Relaxed structures from a DFT study of the reaction O-SiCl3* + NH3 → O-SiCl2(NH2)* + HCl (co-reactant's ligand exchange; following O-H* + SiCl4 → O-SiCl3* + HCl; the grafted Si is bonded to one O of the surface) on α-cristobalite SiO2(101) with 4.9 single silanols per nm²

They can include metastable forms and reference structures, such as a clean host or a free molecule. Learned potentials proposed many of the starting structures, and made any amorphous part.

A slab (Cl3H18NO64Si33), relaxed in r2SCAN+rVV10 with the first 40 atoms held:
119
Lattice="12.8567 0 0 -2.0524 12.6918 0 0 0 25" pbc="T T F"
H 7.08 2.814 6
H 3.353 5.987 6
H -0.375 9.16 6
H 8.755 12.333 6
H 1.73 0.184 6.474
H 10.859 3.357 6.474
H 7.132 6.53 6.474
H 3.405 9.703 6.474
O 5.86 1.102 7.332
O 2.133 4.275 7.332
O 11.262 7.448 7.332
O 7.535 10.621 7.332
Si 6.589 2.542 7.355
Si 2.862 5.715 7.355
Si -0.866 8.888 7.355
Si 8.264 12.061 7.355
Si 2.254 0.294 7.843
O 9.266 0.518 7.774
Si 11.383 3.467 7.843
O 5.539 3.691 7.774
Si 7.656 6.64 7.843
O 1.812 6.864 7.774
Si 3.929 9.813 7.843
O 10.942 10.037 7.774
O 0 2.816 7.898
O 9.129 5.989 7.898
O 5.402 9.162 7.898
O 1.675 12.335 7.898
Si 5.232 0.017 8.345
O 2.383 1.84 8.29
Si 1.505 3.19 8.345
O 11.512 5.013 8.29
Si 10.634 6.363 8.345
O 7.785 8.186 8.29
Si 6.907 9.536 8.345
O 4.058 11.358 8.29
O 7.806 2.577 8.414
O 4.078 5.75 8.414
O 0.351 8.923 8.414
O 9.48 12.096 8.414
Si 9.105 1.722 8.846
Si 5.379 4.894 8.846
Si 10.775 11.239 8.85
O 10.411 2.673 8.865
O 6.681 5.849 8.864
Si 1.649 8.062 8.853
O 2.951 9.019 8.865
O -0.773 12.187 8.868
O 5.268 0.631 9.842
O 1.554 3.795 9.84
O 10.689 7.009 9.818
O 6.909 10.166 9.832
O 8.892 1.165 10.341
O 5.194 4.311 10.338
O 1.451 7.47 10.344
O 10.529 10.689 10.35
O 9.269 5.312 11.219
Si 4.655 0.367 11.31
O 0.17 2.096 11.294
Si 0.934 3.526 11.3
Si 10.05 6.73 11.266
O 5.505 8.507 11.3
Si 6.295 9.921 11.304
O 1.815 11.641 11.269
O -0.099 4.715 11.645
O 9.02 7.916 11.618
O 3.636 1.569 11.677
O 5.294 11.121 11.696
Si 5.746 4.51 11.845
Si 9.441 1.342 11.851
Si 1.968 7.632 11.87
O -0.302 10.172 11.942
Si 11.074 10.805 11.865
O 10.906 0.674 11.974
O 7.214 3.868 12.024
O 3.448 7.016 12.047
O 5.87 6.072 12.237
O 9.609 2.899 12.271
Si 8.748 4.262 12.341
O 2.072 9.198 12.27
Si 1.218 10.561 12.312
O 5.804 0.368 12.444
Si 12.421 1.05 12.375
O 2.098 3.534 12.424
O 11.218 6.722 12.38
Si 4.979 7.413 12.376
O 7.501 9.92 12.38
O -1.662 12.344 12.373
O 8.414 0.599 12.833
Si 3.454 2.738 12.785
O 4.723 3.733 12.825
Si -0.33 5.856 12.776
O 0.956 6.831 12.842
Si 8.789 9.032 12.769
Si 5.115 12.264 12.841
O 10.095 9.987 12.857
O 8.998 4.89 13.824
O 1.279 11.252 13.77
O 12.584 1.631 13.883
O 5.214 7.961 13.887
H 8.675 5.781 14.008
H 12.44 2.569 14.053
O -0.587 5.124 14.205
O 8.522 8.271 14.182
O 3.248 2.104 14.274
H 4.527 8.497 14.305
O 5.066 11.677 14.333
H 11.351 5.132 14.496
H 7.621 8.35 14.516
H 4.337 11.129 14.659
H -1.023 12.16 14.71
H 4.042 1.886 14.774
H 2.133 0.668 14.89
N -0.257 12.479 15.3
Si 1.186 11.16 15.391
Cl 2.861 9.691 15.531
H 1.403 0.002 16.212
Cl -0.133 9.85 16.297
Cl 2.258 12.548 16.521

A slab (Cl3H18NO64Si33), relaxed in r2SCAN+rVV10 with the first 40 atoms held:
119
Lattice="12.8567 0 0 -2.0524 12.6918 0 0 0 25" pbc="T T F"
H 7.08 2.814 6
H 3.353 5.987 6
H -0.375 9.16 6
H 8.755 12.333 6
H 1.73 0.184 6.474
H 10.859 3.357 6.474
H 7.132 6.53 6.474
H 3.405 9.703 6.474
O 5.86 1.102 7.332
O 2.133 4.275 7.332
O 11.262 7.448 7.332
O 7.535 10.621 7.332
Si 6.589 2.542 7.355
Si 2.862 5.715 7.355
Si -0.866 8.888 7.355
Si 8.264 12.061 7.355
Si 2.254 0.294 7.843
O 9.266 0.518 7.774
Si 11.383 3.467 7.843
O 5.539 3.691 7.774
Si 7.656 6.64 7.843
O 1.812 6.864 7.774
Si 3.929 9.813 7.843
O 10.942 10.037 7.774
O 0 2.816 7.898
O 9.129 5.989 7.898
O 5.402 9.162 7.898
O 1.675 12.335 7.898
Si 5.232 0.017 8.345
O 2.383 1.84 8.29
Si 1.505 3.19 8.345
O 11.512 5.013 8.29
Si 10.634 6.363 8.345
O 7.785 8.186 8.29
Si 6.907 9.536 8.345
O 4.058 11.358 8.29
O 7.806 2.577 8.414
O 4.078 5.75 8.414
O 0.351 8.923 8.414
O 9.48 12.096 8.414
Si 9.104 1.72 8.847
Si 5.381 4.892 8.849
Si 1.649 8.065 8.848
O 10.409 2.672 8.864
O 6.679 5.852 8.862
O 2.953 9.02 8.867
Si 10.776 11.236 8.85
O -0.774 12.188 8.867
O 5.238 0.65 9.831
O 1.549 3.803 9.838
O 10.685 7.013 9.818
O 6.912 10.178 9.829
O 8.895 1.143 10.338
O 5.218 4.303 10.341
O 1.448 7.486 10.344
O 10.55 10.647 10.336
O 9.3 5.289 11.209
Si 4.637 0.399 11.307
O 0.15 2.123 11.29
Si 0.94 3.536 11.307
Si 10.049 6.722 11.266
O 5.534 8.494 11.281
Si 6.312 9.912 11.301
O 1.834 11.65 11.289
O 9.005 7.894 11.632
O 3.603 1.567 11.708
O -0.089 4.736 11.65
O 5.291 11.09 11.717
Si 9.463 1.329 11.842
Si 5.743 4.504 11.86
Si 1.971 7.645 11.863
Si 11.093 10.801 11.852
O 10.921 0.659 11.974
O 3.449 7.031 12.048
O -0.282 10.165 11.961
O 7.222 3.889 12.069
O 9.615 2.885 12.242
O 5.861 6.072 12.233
Si 8.765 4.255 12.342
O 2.088 9.203 12.303
Si 1.229 10.577 12.329
O -1.624 12.354 12.271
O 5.843 0.433 12.381
Si 12.446 1.039 12.353
O 2.104 3.559 12.424
O 11.22 6.744 12.383
Si 4.985 7.416 12.361
O 7.51 9.925 12.383
O 8.437 0.576 12.837
Si 3.445 2.735 12.836
O 4.709 3.741 12.822
Si -0.329 5.876 12.771
O 0.954 6.864 12.849
Si 8.799 9.032 12.768
O 10.097 9.997 12.838
Si 5.107 12.285 12.787
O -0.261 1.701 13.831
O 8.965 4.943 13.807
O 1.355 11.226 13.802
O 5.069 8.037 13.864
H 9.858 4.89 14.173
O -0.692 5.201 14.206
H 5.955 8.198 14.213
O 8.438 8.338 14.192
O 3.378 2.17 14.337
H 8.769 7.447 14.347
O 4.886 11.599 14.253
H -0.226 4.394 14.448
H 0.061 1.113 14.525
H 2.781 1.459 14.608
H 2.579 8.936 14.639
H 3.629 10.184 14.811
H 4.663 12.195 14.976
N 2.813 9.727 15.235
Si 1.303 10.987 15.41
Cl -0.356 12.431 15.674
H 3.101 9.35 16.133
Cl 0.188 9.424 16.187
Cl 2.553 12.125 16.636

A slab (Cl3H18NO64Si33), relaxed in r2SCAN+rVV10 with the first 40 atoms held:
119
Lattice="12.8567 0 0 -2.0524 12.6918 0 0 0 25" pbc="T T F"
H 7.08 2.814 6
H 3.353 5.987 6
H -0.375 9.16 6
H 8.755 12.333 6
H 1.73 0.184 6.474
H 10.859 3.357 6.474
H 7.132 6.53 6.474
H 3.405 9.703 6.474
O 5.86 1.102 7.332
O 2.133 4.275 7.332
O 11.262 7.448 7.332
O 7.535 10.621 7.332
Si 6.589 2.542 7.355
Si 2.862 5.715 7.355
Si -0.866 8.888 7.355
Si 8.264 12.061 7.355
Si 2.254 0.294 7.843
O 9.266 0.518 7.774
Si 11.383 3.467 7.843
O 5.539 3.691 7.774
Si 7.656 6.64 7.843
O 1.812 6.864 7.774
Si 3.929 9.813 7.843
O 10.942 10.037 7.774
O 0 2.816 7.898
O 9.129 5.989 7.898
O 5.402 9.162 7.898
O 1.675 12.335 7.898
Si 5.232 0.017 8.345
O 2.383 1.84 8.29
Si 1.505 3.19 8.345
O 11.512 5.013 8.29
Si 10.634 6.363 8.345
O 7.785 8.186 8.29
Si 6.907 9.536 8.345
O 4.058 11.358 8.29
O 7.806 2.577 8.414
O 4.078 5.75 8.414
O 0.351 8.923 8.414
O 9.48 12.096 8.414
Si 9.107 1.722 8.843
Si 10.775 11.236 8.849
O 10.408 2.676 8.864
Si 5.38 4.892 8.851
O 6.678 5.851 8.862
Si 1.649 8.065 8.851
O 2.953 9.019 8.866
O -0.774 12.187 8.866
O 5.248 0.63 9.845
O 1.546 3.824 9.826
O 10.673 7.018 9.818
O 6.914 10.169 9.832
O 8.917 1.139 10.334
O 5.214 4.302 10.344
O 1.447 7.492 10.349
O 10.537 10.642 10.33
O 9.247 5.334 11.214
Si 4.622 0.381 11.312
O 0.153 2.136 11.263
Si 0.921 3.558 11.287
Si 10.024 6.751 11.266
O 5.5 8.517 11.299
Si 6.29 9.929 11.296
O 1.794 11.649 11.289
O -0.119 4.747 11.628
O 8.998 7.941 11.629
O 3.616 1.578 11.7
O 5.286 11.139 11.669
Si 9.481 1.361 11.832
Si 11.082 10.816 11.844
Si 5.729 4.508 11.868
Si 1.952 7.651 11.876
O 10.934 0.699 12.016
O -0.31 10.144 11.956
O 7.206 3.895 12.092
O 3.429 7.035 12.067
O 9.617 2.923 12.204
O 5.837 6.078 12.233
O -1.604 12.374 12.218
Si 8.75 4.279 12.344
O 2.069 9.208 12.315
Si 1.195 10.572 12.334
O 5.797 0.382 12.431
Si 12.475 1.059 12.354
O 2.097 3.6 12.392
O 11.191 6.752 12.386
Si 4.962 7.425 12.373
O 7.472 9.95 12.398
O 8.433 0.622 12.819
Si 3.41 2.75 12.81
O 4.7 3.728 12.833
Si -0.358 5.878 12.761
O 0.926 6.861 12.844
Si 8.779 9.073 12.768
O 10.064 10.05 12.838
Si 5.121 12.309 12.772
O -0.211 1.706 13.832
O 8.967 4.936 13.818
O 1.307 11.227 13.802
O 5.061 8.034 13.88
H 9.871 4.9 14.16
O -0.725 5.179 14.185
H 5.953 8.163 14.227
O 8.412 8.386 14.195
O 3.086 2.169 14.279
O 4.984 11.679 14.277
H 0.414 1.258 14.421
H -0.28 4.353 14.404
H 8.835 7.55 14.415
H 3.668 1.55 14.728
H 2.842 9.205 14.734
H 5.74 11.827 14.85
H 3.619 10.621 15.029
N 2.865 10.008 15.361
Si 1.121 10.959 15.402
Cl -0.797 11.961 15.535
Cl 0.325 9.165 16.108
H 3.122 9.658 16.279
Cl 2.07 12.361 16.634

A slab (Cl3H18NO64Si33), relaxed in r2SCAN+rVV10 with the first 40 atoms held:
119
Lattice="12.8567 0 0 -2.0524 12.6918 0 0 0 25" pbc="T T F"
H 7.08 2.814 6
H 3.353 5.987 6
H -0.375 9.16 6
H 8.755 12.333 6
H 1.73 0.184 6.474
H 10.859 3.357 6.474
H 7.132 6.53 6.474
H 3.405 9.703 6.474
O 5.86 1.102 7.332
O 2.133 4.275 7.332
O 11.262 7.448 7.332
O 7.535 10.621 7.332
Si 6.589 2.542 7.355
Si 2.862 5.715 7.355
Si -0.866 8.888 7.355
Si 8.264 12.061 7.355
Si 2.254 0.294 7.843
O 9.266 0.518 7.774
Si 11.383 3.467 7.843
O 5.539 3.691 7.774
Si 7.656 6.64 7.843
O 1.812 6.864 7.774
Si 3.929 9.813 7.843
O 10.942 10.037 7.774
O 0 2.816 7.898
O 9.129 5.989 7.898
O 5.402 9.162 7.898
O 1.675 12.335 7.898
Si 5.232 0.017 8.345
O 2.383 1.84 8.29
Si 1.505 3.19 8.345
O 11.512 5.013 8.29
Si 10.634 6.363 8.345
O 7.785 8.186 8.29
Si 6.907 9.536 8.345
O 4.058 11.358 8.29
O 7.806 2.577 8.414
O 4.078 5.75 8.414
O 0.351 8.923 8.414
O 9.48 12.096 8.414
Si 10.774 11.238 8.845
Si 9.109 1.72 8.853
O 10.407 2.679 8.863
Si 5.378 4.892 8.856
O 6.68 5.848 8.862
Si 1.65 8.064 8.851
O 2.951 9.023 8.865
O -0.772 12.184 8.868
O 5.234 0.62 9.844
O 1.529 3.838 9.818
O 10.67 7.011 9.82
O 6.929 10.185 9.821
O 1.459 7.488 10.349
O 10.513 10.659 10.329
O 8.953 1.144 10.355
O 5.204 4.328 10.361
O 0.16 2.12 11.247
O 9.232 5.33 11.222
O 5.495 8.513 11.235
Si 4.622 0.432 11.326
Si 0.892 3.565 11.271
Si 10.01 6.748 11.261
Si 6.28 9.929 11.271
O 1.775 11.708 11.388
O -0.168 4.739 11.615
O 8.982 7.942 11.607
O 5.263 11.128 11.636
O 3.626 1.652 11.657
Si 11.053 10.823 11.84
Si 9.457 1.359 11.881
Si 5.695 4.538 11.893
Si 1.948 7.664 11.882
O -0.334 10.16 11.937
O 10.93 0.752 12.13
O 7.169 3.921 12.127
O 3.431 7.075 12.1
O 9.56 2.926 12.255
O 5.822 6.106 12.267
O 2.045 9.228 12.293
O -1.626 12.372 12.257
O 5.825 0.451 12.407
Si 12.488 1.084 12.384
O 2.059 3.632 12.381
Si 8.716 4.295 12.365
O 11.173 6.762 12.387
Si 4.968 7.472 12.366
O 7.45 9.94 12.387
Si 1.164 10.575 12.351
Si -0.375 5.881 12.746
O 8.41 0.583 12.835
Si 3.372 2.78 12.809
O 0.916 6.852 12.824
Si 8.757 9.064 12.755
O 10.041 10.047 12.835
Si 5.092 12.275 12.769
O 4.658 3.772 12.863
O -0.118 1.743 13.85
O 8.94 4.982 13.828
O 5.137 8.171 13.83
O 1.195 11.152 13.878
H 0.794 1.704 14.18
O 3.017 2.124 14.229
H 9.845 4.937 14.167
O -0.74 5.195 14.179
H 6.035 8.186 14.188
O 8.409 8.348 14.173
O 4.891 11.616 14.24
H 8.755 7.46 14.318
H 4.761 10.663 14.294
H -0.29 4.375 14.406
H 3.759 1.688 14.77
H 5.519 0.293 15.254
Cl -0.35 9.021 15.31
Si 0.739 10.728 15.356
N 5.053 1.116 15.63
H 5.744 1.858 15.641
Cl -0.367 12.213 16.171
Cl 2.392 10.426 16.498
H 4.827 0.91 16.596

A slab (Cl3H15O64Si33), relaxed in r2SCAN+rVV10 with the first 40 atoms held:
115
Lattice="12.8567 0 0 -2.0524 12.6918 0 0 0 25" pbc="T T F"
H 7.08 2.814 6
H 3.353 5.987 6
H -0.375 9.16 6
H 8.755 12.333 6
H 1.73 0.184 6.474
H 10.859 3.357 6.474
H 7.132 6.53 6.474
H 3.405 9.703 6.474
O 5.86 1.102 7.332
O 2.133 4.275 7.332
O 11.262 7.448 7.332
O 7.535 10.621 7.332
Si 6.589 2.542 7.355
Si 2.862 5.715 7.355
Si -0.866 8.888 7.355
Si 8.264 12.061 7.355
Si 2.254 0.294 7.843
O 9.266 0.518 7.774
Si 11.383 3.467 7.843
O 5.539 3.691 7.774
Si 7.656 6.64 7.843
O 1.812 6.864 7.774
Si 3.929 9.813 7.843
O 10.942 10.037 7.774
O 0 2.816 7.898
O 9.129 5.989 7.898
O 5.402 9.162 7.898
O 1.675 12.335 7.898
Si 5.232 0.017 8.345
O 2.383 1.84 8.29
Si 1.505 3.19 8.345
O 11.512 5.013 8.29
Si 10.634 6.363 8.345
O 7.785 8.186 8.29
Si 6.907 9.536 8.345
O 4.058 11.358 8.29
O 7.806 2.577 8.414
O 4.078 5.75 8.414
O 0.351 8.923 8.414
O 9.48 12.096 8.414
Si 10.774 11.238 8.846
Si 9.108 1.719 8.852
O 10.409 2.676 8.862
Si 5.38 4.894 8.852
O 6.681 5.849 8.863
Si 1.65 8.065 8.851
O 2.951 9.023 8.866
O -0.772 12.185 8.867
O 5.241 0.616 9.848
O 1.531 3.824 9.827
O 10.674 7.014 9.818
O 6.93 10.185 9.82
O 1.459 7.485 10.348
O 10.515 10.662 10.331
O 8.934 1.145 10.35
O 5.204 4.326 10.355
O 9.252 5.318 11.215
O 5.493 8.516 11.231
Si 4.636 0.401 11.328
O 0.158 2.103 11.255
Si 0.891 3.546 11.278
Si 10.018 6.742 11.26
Si 6.281 9.931 11.27
O 1.772 11.687 11.361
O -0.158 4.722 11.633
O 8.984 7.927 11.612
O 5.268 11.133 11.632
O 3.635 1.619 11.675
Si 11.051 10.813 11.845
Si 9.443 1.35 11.876
Si 5.715 4.544 11.878
Si 1.954 7.656 11.879
O -0.334 10.152 11.936
O 10.914 0.723 12.092
O 7.183 3.921 12.107
O 3.437 7.066 12.089
O 9.571 2.915 12.254
O 5.833 6.109 12.256
O 2.046 9.219 12.296
Si 1.166 10.565 12.342
O -1.632 12.361 12.274
O 5.811 0.408 12.435
Si 12.462 1.064 12.377
O 2.063 3.599 12.391
Si 8.731 4.287 12.359
O 11.187 6.759 12.379
Si 4.973 7.471 12.361
O 7.455 9.931 12.381
O 8.398 0.588 12.834
Si 3.4 2.781 12.782
O 4.672 3.774 12.844
Si -0.369 5.876 12.753
O 0.928 6.839 12.823
Si 8.755 9.052 12.757
O 10.042 10.031 12.835
Si 5.099 12.254 12.797
O -0.189 1.73 13.848
O 8.945 4.984 13.817
O 5.131 8.161 13.828
O 1.206 11.168 13.859
O 3.054 2.155 14.242
H 9.84 4.924 14.178
O -0.739 5.203 14.189
H 6.025 8.189 14.193
O 8.401 8.34 14.175
H 0.679 1.606 14.253
H 8.747 7.454 14.327
H 4.742 10.641 14.308
O 4.966 11.575 14.255
H -0.295 4.384 14.429
H 3.725 1.645 14.703
Cl -0.312 9.042 15.325
Si 0.78 10.747 15.35
Cl -0.332 12.247 16.144
Cl 2.437 10.483 16.475

A slab (Cl2H17NO64Si33), relaxed in r2SCAN+rVV10 with the first 40 atoms held:
117
Lattice="12.8567 0 0 -2.0524 12.6918 0 0 0 25" pbc="T T F"
H 7.08 2.814 6
H 3.353 5.987 6
H -0.375 9.16 6
H 8.755 12.333 6
H 1.73 0.184 6.474
H 10.859 3.357 6.474
H 7.132 6.53 6.474
H 3.405 9.703 6.474
O 5.86 1.102 7.332
O 2.133 4.275 7.332
O 11.262 7.448 7.332
O 7.535 10.621 7.332
Si 6.589 2.542 7.355
Si 2.862 5.715 7.355
Si -0.866 8.888 7.355
Si 8.264 12.061 7.355
Si 2.254 0.294 7.843
O 9.266 0.518 7.774
Si 11.383 3.467 7.843
O 5.539 3.691 7.774
Si 7.656 6.64 7.843
O 1.812 6.864 7.774
Si 3.929 9.813 7.843
O 10.942 10.037 7.774
O 0 2.816 7.898
O 9.129 5.989 7.898
O 5.402 9.162 7.898
O 1.675 12.335 7.898
Si 5.232 0.017 8.345
O 2.383 1.84 8.29
Si 1.505 3.19 8.345
O 11.512 5.013 8.29
Si 10.634 6.363 8.345
O 7.785 8.186 8.29
Si 6.907 9.536 8.345
O 4.058 11.358 8.29
O 7.806 2.577 8.414
O 4.078 5.75 8.414
O 0.351 8.923 8.414
O 9.48 12.096 8.414
Si 10.774 11.238 8.849
Si 9.108 1.72 8.852
O 10.408 2.677 8.864
Si 5.378 4.893 8.855
O 6.68 5.848 8.863
Si 1.65 8.064 8.854
O 2.952 9.021 8.864
O -0.773 12.186 8.867
O 5.243 0.64 9.837
O 1.532 3.828 9.823
O 10.671 7.008 9.821
O 6.927 10.178 9.824
O 10.519 10.665 10.336
O 8.939 1.151 10.354
O 5.193 4.327 10.358
O 1.461 7.492 10.355
O 0.133 2.119 11.244
O 9.225 5.318 11.209
O 5.485 8.495 11.228
Si 4.602 0.401 11.297
Si 0.882 3.557 11.27
Si 10.002 6.738 11.257
Si 6.272 9.911 11.269
O 1.757 11.675 11.272
O -0.162 4.743 11.609
O 8.971 7.931 11.597
O 5.252 11.108 11.633
O 3.597 1.606 11.665
Si 9.427 1.358 11.886
Si 5.678 4.529 11.892
Si 1.933 7.676 11.894
Si 11.04 10.827 11.858
O -0.346 10.175 11.975
O 10.899 0.75 12.136
O 7.155 3.921 12.121
O 3.413 7.086 12.129
O 9.534 2.922 12.276
O 5.792 6.093 12.282
O 2.03 9.241 12.297
Si 1.167 10.598 12.321
O -1.659 12.379 12.276
O 5.778 0.399 12.41
Si 12.455 1.09 12.386
O 2.046 3.604 12.387
Si 8.7 4.299 12.362
O 11.159 6.749 12.387
Si 4.957 7.47 12.376
O 7.437 9.923 12.389
Si -0.384 5.875 12.747
O 8.37 0.576 12.824
Si 3.361 2.751 12.798
O 4.643 3.74 12.849
O 0.891 6.868 12.831
Si 8.746 9.046 12.751
O 10.024 10.036 12.837
Si 5.065 12.251 12.763
O -0.163 1.771 13.846
O 8.919 5.013 13.814
O 5.159 8.182 13.829
O 1.255 11.288 13.779
H 0.741 1.725 14.19
O 2.991 2.112 14.232
H 9.819 4.962 14.166
O -0.739 5.164 14.169
H 6.061 8.166 14.18
O 8.398 8.313 14.162
O 4.848 11.588 14.233
H -0.359 4.293 14.334
H 8.707 7.407 14.274
H 4.855 10.626 14.303
H 3.585 1.469 14.687
H 5.402 0.042 15.308
Si 1.453 11.431 15.36
N 4.444 0.143 15.639
Cl 2.299 9.712 16.059
Cl -0.343 11.711 16.266
H 4.456 0.482 16.593

A slab (Cl2H17NO64Si33), relaxed in r2SCAN+rVV10 with the first 40 atoms held:
117
Lattice="12.8567 0 0 -2.0524 12.6918 0 0 0 25" pbc="T T F"
H 7.08 2.814 6
H 3.353 5.987 6
H -0.375 9.16 6
H 8.755 12.333 6
H 1.73 0.184 6.474
H 10.859 3.357 6.474
H 7.132 6.53 6.474
H 3.405 9.703 6.474
O 5.86 1.102 7.332
O 2.133 4.275 7.332
O 11.262 7.448 7.332
O 7.535 10.621 7.332
Si 6.589 2.542 7.355
Si 2.862 5.715 7.355
Si -0.866 8.888 7.355
Si 8.264 12.061 7.355
Si 2.254 0.294 7.843
O 9.266 0.518 7.774
Si 11.383 3.467 7.843
O 5.539 3.691 7.774
Si 7.656 6.64 7.843
O 1.812 6.864 7.774
Si 3.929 9.813 7.843
O 10.942 10.037 7.774
O 0 2.816 7.898
O 9.129 5.989 7.898
O 5.402 9.162 7.898
O 1.675 12.335 7.898
Si 5.232 0.017 8.345
O 2.383 1.84 8.29
Si 1.505 3.19 8.345
O 11.512 5.013 8.29
Si 10.634 6.363 8.345
O 7.785 8.186 8.29
Si 6.907 9.536 8.345
O 4.058 11.358 8.29
O 7.806 2.577 8.414
O 4.078 5.75 8.414
O 0.351 8.923 8.414
O 9.48 12.096 8.414
Si 1.645 8.063 8.849
Si 10.776 11.239 8.847
Si 9.109 1.72 8.853
O 10.409 2.677 8.864
Si 5.377 4.893 8.857
O 6.681 5.847 8.864
O 2.952 9.015 8.867
O -0.772 12.187 8.866
O 5.252 0.637 9.838
O 1.548 3.833 9.82
O 10.669 7.008 9.821
O 6.939 10.146 9.84
O 1.405 7.481 10.336
O 10.537 10.668 10.335
O 8.943 1.152 10.356
O 5.187 4.344 10.367
O 0.162 2.099 11.213
O 9.24 5.31 11.211
Si 4.637 0.372 11.305
Si 0.904 3.538 11.262
Si 10.017 6.731 11.265
O 5.515 8.48 11.287
Si 6.324 9.885 11.305
O 1.83 11.627 11.28
O -0.152 4.708 11.613
O 8.992 7.919 11.628
O 3.606 1.551 11.687
O 5.307 11.09 11.661
Si 11.079 10.832 11.848
Si 9.45 1.357 11.883
Si 5.677 4.515 11.903
Si 1.921 7.625 11.859
O -0.306 10.172 11.949
O 3.399 6.992 11.99
O 10.925 0.749 12.112
O 7.161 3.918 12.101
O 9.546 2.919 12.28
O 2.053 9.179 12.293
Si 1.211 10.552 12.315
O -1.615 12.383 12.269
O 5.822 0.392 12.408
Si 12.481 1.084 12.365
O 2.067 3.572 12.38
Si 8.704 4.293 12.359
O 5.763 6.069 12.356
O 11.186 6.725 12.381
Si 4.906 7.437 12.359
O 7.485 9.886 12.424
O 8.41 0.568 12.834
Si 3.373 2.711 12.802
Si -0.373 5.838 12.753
O 0.913 6.82 12.834
Si 8.816 9.036 12.796
O 10.069 10.059 12.833
Si 5.105 12.244 12.775
O 4.66 3.693 12.851
O -0.146 1.785 13.819
O 8.885 5.007 13.815
O 4.996 8.22 13.788
O 1.301 11.223 13.783
H 0.753 1.731 14.175
O 2.997 2.089 14.244
H 9.784 5.012 14.172
O -0.722 5.122 14.172
O 8.677 8.336 14.244
O 4.858 11.59 14.245
H -0.407 4.218 14.293
H 8.535 7.383 14.262
H 5.033 10.647 14.344
H 4.655 7.785 14.572
H 3.585 1.438 14.693
H 5.42 0.006 15.314
Si 1.485 11.38 15.361
N 4.462 0.098 15.646
Cl 2.338 9.666 16.087
Cl -0.316 11.637 16.26
H 4.467 0.437 16.599

A slab (Cl2H17NO64Si33), relaxed in r2SCAN+rVV10 with the first 40 atoms held:
117
Lattice="12.8567 0 0 -2.0524 12.6918 0 0 0 25" pbc="T T F"
H 7.08 2.814 6
H 3.353 5.987 6
H -0.375 9.16 6
H 8.755 12.333 6
H 1.73 0.184 6.474
H 10.859 3.357 6.474
H 7.132 6.53 6.474
H 3.405 9.703 6.474
O 5.86 1.102 7.332
O 2.133 4.275 7.332
O 11.262 7.448 7.332
O 7.535 10.621 7.332
Si 6.589 2.542 7.355
Si 2.862 5.715 7.355
Si -0.866 8.888 7.355
Si 8.264 12.061 7.355
Si 2.254 0.294 7.843
O 9.266 0.518 7.774
Si 11.383 3.467 7.843
O 5.539 3.691 7.774
Si 7.656 6.64 7.843
O 1.812 6.864 7.774
Si 3.929 9.813 7.843
O 10.942 10.037 7.774
O 0 2.816 7.898
O 9.129 5.989 7.898
O 5.402 9.162 7.898
O 1.675 12.335 7.898
Si 5.232 0.017 8.345
O 2.383 1.84 8.29
Si 1.505 3.19 8.345
O 11.512 5.013 8.29
Si 10.634 6.363 8.345
O 7.785 8.186 8.29
Si 6.907 9.536 8.345
O 4.058 11.358 8.29
O 7.806 2.577 8.414
O 4.078 5.75 8.414
O 0.351 8.923 8.414
O 9.48 12.096 8.414
Si 9.11 1.721 8.849
Si 1.648 8.064 8.849
Si 10.775 11.238 8.85
O 10.409 2.679 8.862
Si 5.378 4.892 8.853
O 6.679 5.849 8.864
O 2.952 9.019 8.867
O -0.772 12.186 8.866
O 5.255 0.624 9.845
O 1.54 3.835 9.82
O 10.681 7.015 9.817
O 6.903 10.164 9.834
O 8.949 1.151 10.348
O 5.195 4.31 10.349
O 1.434 7.48 10.341
O 10.53 10.668 10.34
O 0.173 2.095 11.224
O 9.221 5.334 11.19
Si 4.637 0.377 11.314
Si 0.898 3.543 11.264
Si 10.011 6.745 11.252
O 5.482 8.525 11.31
Si 6.279 9.94 11.306
O 1.787 11.651 11.292
O -0.161 4.71 11.618
O 8.991 7.941 11.599
O 3.613 1.577 11.67
O 5.288 11.152 11.686
Si 9.454 1.377 11.871
Si 5.7 4.514 11.876
Si 1.93 7.63 11.871
Si 11.06 10.821 11.859
O -0.323 10.164 11.963
O 10.922 0.751 12.107
O 7.176 3.906 12.097
O 3.408 7.021 12.061
O 9.586 2.947 12.236
Si 8.718 4.301 12.339
O 5.809 6.082 12.25
O 2.045 9.189 12.304
Si 1.192 10.561 12.318
O -1.633 12.371 12.287
O 5.785 0.382 12.446
Si 12.475 1.081 12.37
O 2.069 3.593 12.377
O 11.171 6.732 12.38
Si 4.935 7.432 12.374
O 7.47 9.932 12.397
O 8.396 0.64 12.826
Si 3.386 2.743 12.774
O 4.668 3.725 12.84
Si -0.385 5.848 12.751
O 0.902 6.829 12.828
Si 8.77 9.048 12.763
O 10.055 10.031 12.844
Si 5.108 12.292 12.839
O -0.156 1.785 13.824
O 8.923 5.014 13.794
O 1.314 11.195 13.812
O 5.003 8.039 13.885
H 0.745 1.742 14.176
O 2.997 2.117 14.224
H 9.815 4.953 14.163
O -0.739 5.142 14.174
H 5.877 8.275 14.221
O 8.442 8.311 14.172
H -0.398 4.252 14.319
H 8.696 7.384 14.254
O 5.059 11.705 14.327
H 4.34 11.122 14.649
H 3.577 1.48 14.651
H 3.363 9.17 14.836
Si 1.569 10.654 15.308
N 3.124 9.969 15.417
Cl 0.046 9.399 15.807
H 3.501 9.829 16.345
Cl 1.54 12.262 16.562
